Relaxed structures: Au(111) on Hf-ended SrHfO3(010) (orthorhombic perovskite structure)

The metal film is strained to fit the substrate, and the learned potential PET-MAD placed it. DFT then relaxed the substrate's upper half and the film's two nearest planes, with the rest of the film rigid.

The strained film alone (56 Au atoms), relaxed in r2SCAN+rVV10:
56
Lattice="5.7537 0 0 0 17.3432 0 0 0 27.2324" pbc="T T F"
Au 0.471 0.854 14.283
Au 3.348 0.863 14.302
Au 2.117 3.338 14.275
Au 4.988 3.334 14.307
Au 0.867 5.808 14.284
Au 3.75 5.804 14.301
Au 2.5 8.267 14.286
Au 5.369 8.274 14.316
Au 1.265 10.746 14.282
Au 4.144 10.75 14.291
Au 0.047 13.236 14.308
Au 2.933 13.23 14.303
Au 1.722 15.72 14.29
Au 4.605 15.736 14.292
Au 1.923 1.681 16.724
Au 4.804 1.673 16.722
Au 3.559 4.147 16.732
Au 0.686 4.154 16.722
Au 2.321 6.625 16.729
Au 5.2 6.627 16.735
Au 1.089 9.103 16.724
Au 3.961 9.105 16.733
Au 2.727 11.582 16.724
Au 5.609 11.58 16.725
Au 1.509 14.068 16.725
Au 4.385 14.064 16.729
Au 0.285 16.545 16.731
Au 3.157 16.543 16.725
Au 1.743 0.026 19.107
Au 4.62 0.026 19.107
Au 0.51 2.504 19.107
Au 3.387 2.504 19.107
Au 2.154 4.982 19.107
Au 5.031 4.982 19.107
Au 0.921 7.459 19.107
Au 3.798 7.459 19.107
Au 2.565 9.937 19.107
Au 5.442 9.937 19.107
Au 1.332 12.414 19.107
Au 4.209 12.414 19.107
Au 0.099 14.892 19.107
Au 2.976 14.892 19.107
Au 0.373 0.852 21.474
Au 3.25 0.852 21.474
Au 2.017 3.33 21.474
Au 4.894 3.33 21.474
Au 0.784 5.807 21.474
Au 3.661 5.807 21.474
Au 2.428 8.285 21.474
Au 5.305 8.285 21.474
Au 1.195 10.763 21.474
Au 4.072 10.763 21.474
Au 2.839 13.24 21.474
Au 5.716 13.24 21.474
Au 1.606 15.718 21.474
Au 4.483 15.718 21.474

The substrate's slab alone (12 Hf, 36 O and 12 Sr atoms), relaxed in r2SCAN+rVV10:
60
Lattice="5.7537 0 0 0 17.3432 0 0 0 27.2324" pbc="T T F"
O 3.259 0.15 5.5
O 5.371 3.041 5.5
O 3.259 5.931 5.5
O 5.371 8.822 5.5
O 3.259 11.712 5.5
O 5.371 14.603 5.5
Sr 2.976 2.668 5.641
Sr 5.654 5.559 5.641
Sr 2.976 8.449 5.641
Sr 5.654 11.34 5.641
Sr 2.976 14.23 5.641
Sr 5.654 17.121 5.641
O 1.212 1.206 7.228
O 1.665 4.096 7.228
O 1.212 6.987 7.228
O 1.665 9.878 7.228
O 1.212 12.768 7.228
O 1.665 15.659 7.228
Hf 0.007 2.865 7.483
Hf 2.87 5.756 7.483
Hf 0.007 8.646 7.483
Hf 2.87 11.537 7.483
Hf 0.007 14.427 7.483
Hf 2.87 17.318 7.483
O 4.128 1.633 7.822
O 4.503 4.524 7.822
O 4.128 7.414 7.822
O 4.503 10.305 7.822
O 4.128 13.195 7.822
O 4.503 16.086 7.822
O 0.384 2.862 9.561
O 2.49 5.752 9.561
O 0.384 8.643 9.561
O 2.49 11.533 9.561
O 0.384 14.424 9.561
O 2.49 17.314 9.561
Sr 5.694 0.102 9.686
Sr 2.934 2.993 9.686
Sr 5.694 5.883 9.686
Sr 2.934 8.774 9.685
Sr 5.694 11.665 9.686
Sr 2.934 14.555 9.686
O 4.266 1.511 11.303
O 4.358 4.402 11.305
O 4.266 7.292 11.303
O 4.358 10.183 11.305
O 4.266 13.073 11.303
O 4.358 15.964 11.305
Hf 2.814 0.033 11.493
Hf 0.057 2.924 11.493
Hf 2.814 5.814 11.493
Hf 0.057 8.705 11.493
Hf 2.814 11.595 11.493
Hf 0.057 14.486 11.493
O 1.364 1.398 11.789
O 1.505 4.29 11.787
O 1.364 7.179 11.789
O 1.505 10.071 11.787
O 1.364 12.96 11.789
O 1.505 15.852 11.787

The strained film alone (56 Au atoms), relaxed in r2SCAN+rVV10:
56
Lattice="5.7537 0 0 0 17.3432 0 0 0 27.2324" pbc="T T F"
Au 0.513 0.859 13.991
Au 3.39 0.859 13.991
Au 2.157 3.337 13.991
Au 5.034 3.337 13.991
Au 0.924 5.814 13.991
Au 3.801 5.814 13.991
Au 2.568 8.292 13.991
Au 5.444 8.292 13.991
Au 1.335 10.77 13.991
Au 4.211 10.77 13.991
Au 0.102 13.247 13.991
Au 2.979 13.247 13.991
Au 1.746 15.725 13.991
Au 4.622 15.725 13.991
Au 1.977 1.68 16.432
Au 4.854 1.68 16.432
Au 0.744 4.158 16.432
Au 3.621 4.158 16.432
Au 2.388 6.635 16.432
Au 5.264 6.635 16.432
Au 1.155 9.113 16.432
Au 4.032 9.113 16.432
Au 2.799 11.59 16.432
Au 5.676 11.59 16.432
Au 1.566 14.068 16.432
Au 4.443 14.068 16.432
Au 0.333 16.546 16.432
Au 3.21 16.546 16.432
Au 1.817 0.048 18.807
Au 4.694 0.048 18.807
Au 0.584 2.525 18.807
Au 3.461 2.525 18.807
Au 2.228 5.003 18.807
Au 5.105 5.003 18.807
Au 0.995 7.48 18.807
Au 3.872 7.48 18.807
Au 2.639 9.958 18.807
Au 5.516 9.958 18.807
Au 1.406 12.435 18.807
Au 4.283 12.435 18.807
Au 0.173 14.913 18.807
Au 3.05 14.913 18.807
Au 0.447 0.873 21.174
Au 3.324 0.873 21.174
Au 2.091 3.351 21.174
Au 4.968 3.351 21.174
Au 0.858 5.829 21.174
Au 3.735 5.829 21.174
Au 2.502 8.306 21.174
Au 5.379 8.306 21.174
Au 1.269 10.784 21.174
Au 4.146 10.784 21.174
Au 0.036 13.261 21.174
Au 2.913 13.261 21.174
Au 1.68 15.739 21.174
Au 4.557 15.739 21.174
